Relaxed surfaces of LaGaO3 (Pnma)

Miller indices refer to the conventional cell with roughly a = 5.5 Å, b = 7.8 Å, c = 5.5 Å. A slab's termination, or an adsorbate's site, needn't be the most stable one. Unless it was free, the lattice is the bulk crystal's, which may come from another functional.

A (100) slab (8 Ga, 8 La and 24 O atoms), relaxed in r2SCAN:
40
Lattice="5.5222 0 0 0 7.7832 0 0 0 26.3789" pbc="T T F"
O 1.06 0.095 8.075
O 1.06 3.797 8.075
La 0.141 5.837 8.816
O 3.166 1.946 8.932
Ga 2.623 0.084 9.129
La 0.048 1.946 9.125
Ga 2.623 3.807 9.129
O 2.567 5.837 9.095
O 4.329 4.127 10.1
O 4.329 7.548 10.1
O 1.608 0.273 10.741
O 1.608 3.619 10.741
La 2.847 5.837 11.59
O 5.166 1.946 11.743
Ga 5.512 0.021 11.775
Ga 5.512 3.87 11.775
O 0.342 5.837 11.772
La 2.761 1.946 12.058
O 3.961 4.15 12.947
O 3.961 7.525 12.947
O 1.2 0.258 13.432
O 1.2 3.634 13.432
La 0 5.837 14.321
O 3.104 1.946 14.607
Ga 2.751 3.913 14.604
O 2.404 5.837 14.636
Ga 2.751 7.762 14.604
La 0.086 1.946 14.789
O 4.369 4.165 15.638
O 4.369 7.51 15.638
O 1.568 0.236 16.279
O 1.568 3.656 16.279
O 5.328 1.946 17.283
Ga 5.385 3.976 17.25
La 2.809 5.837 17.254
Ga 5.385 7.699 17.25
O 0.405 5.837 17.447
La 2.902 1.946 17.563
O 3.821 3.986 18.304
O 3.821 7.688 18.304

A (121) slab (16 Ga, 16 La and 48 O atoms), relaxed in r2SCAN with the first 32 atoms held:
80
Lattice="7.7944 0 0 -0.0305 11.015 0 0 0 26.3214" pbc="T T F"
O 1.935 2.684 11.45
La 5.938 0.045 11.742
La 1.999 0.075 11.713
O 1.917 7.931 11.709
Ga 3.882 2.758 11.784
Ga 7.779 2.758 11.784
La 1.826 5.47 11.825
Ga 3.867 8.265 11.784
Ga 7.764 8.265 11.784
La 5.765 5.44 11.855
O 5.817 8.599 11.858
O 5.829 2.832 12.118
O 3.645 4.347 12.946
O 0.176 1.176 12.955
O 7.588 6.681 12.958
O 3.562 9.807 12.994
O 0.289 3.966 13.327
O 3.706 1.581 13.367
O 4.058 7.092 13.363
O 0.207 9.425 13.375
O 5.817 10.941 14.203
Ga 0 0 14.538
Ga 3.897 0 14.538
O 5.829 5.173 14.463
Ga -0.015 5.507 14.538
Ga 3.882 5.507 14.538
La 2.026 8.303 14.496
La 5.881 8.332 14.467
La 1.883 2.683 14.608
La 5.738 2.712 14.579
O 1.935 5.842 14.612
O 1.947 0.074 14.872
O 3.933 1.77 8.017
O 0.071 3.749 8.038
O 3.816 7.281 8.058
O 0.027 9.223 8.055
O 5.807 5.423 8.804
La 5.828 2.822 8.888
La 1.951 2.761 8.983
La 1.867 8.194 9.048
La 5.755 8.271 8.966
O 5.78 10.803 8.976
O 1.903 0.23 9.086
Ga 3.912 0.216 9.079
Ga 7.724 5.31 9.097
Ga 3.908 5.717 9.112
Ga 7.752 10.796 9.078
O 1.912 5.56 9.212
O 7.532 1.543 10.107
O 3.982 3.955 10.073
O 7.584 7.063 10.07
O 3.709 9.482 10.078
O 4.087 1.167 10.726
O 7.633 4.359 10.74
O 4.1 6.686 10.728
O 0.108 9.872 10.737
O 7.589 1.591 15.596
O 3.743 3.901 15.584
O 7.546 7.087 15.594
O 4.013 9.413 15.581
O 4.145 1.215 16.215
O 0.142 4.291 16.244
O 7.664 9.818 16.248
O 4.062 6.71 16.251
O 1.939 8.213 17.11
O 1.979 2.528 17.236
Ga 7.764 2.542 17.242
Ga 3.894 2.977 17.243
Ga 7.738 8.055 17.21
Ga 3.922 8.462 17.224
O 5.866 2.97 17.346
La 1.985 5.579 17.273
La 1.9 11.012 17.338
La 5.891 5.502 17.355
La 5.818 10.951 17.434
O 5.839 8.35 17.517
O 7.744 0.987 18.304
O 3.824 4.55 18.267
O 0.035 6.491 18.264
O 3.781 10.023 18.284

A (001) slab (8 Ga, 8 La and 24 O atoms), relaxed in r2SCAN:
40
Lattice="5.5007 0 0 0 7.7832 0 0 0 26.4272" pbc="T T F"
O 3.746 0.04 8.121
O 3.746 3.852 8.121
O 0.27 5.837 8.741
La 2.733 1.946 8.997
La 2.785 5.837 9.005
Ga 5.337 3.96 9.131
Ga 5.337 7.715 9.131
O 0.125 1.946 9.184
O 1.519 4.018 10.219
O 1.519 7.657 10.219
O 4.344 4.17 10.747
O 4.344 7.505 10.747
O 2.914 1.946 11.436
Ga 2.766 0.027 11.829
La 5.468 1.946 11.773
Ga 2.766 3.864 11.829
La 0.178 5.837 11.845
O 2.659 5.837 12.146
O 1.224 0.278 13.007
O 1.224 3.613 13.007
O 3.975 0.278 13.42
O 3.975 3.613 13.42
O 5.409 5.837 14.282
Ga 0.016 0.027 14.599
Ga 0.016 3.864 14.599
La 2.929 5.837 14.582
La 2.718 1.946 14.654
O 0.163 1.946 14.991
O 1.593 4.17 15.68
O 1.593 7.505 15.68
O 4.269 4.018 16.208
O 4.269 7.657 16.208
O 2.875 1.946 17.244
Ga 2.587 3.96 17.296
Ga 2.587 7.715 17.296
La 5.483 1.946 17.43
La 0.034 5.837 17.422
O 3.02 5.837 17.686
O 0.996 0.04 18.306
O 0.996 3.852 18.306
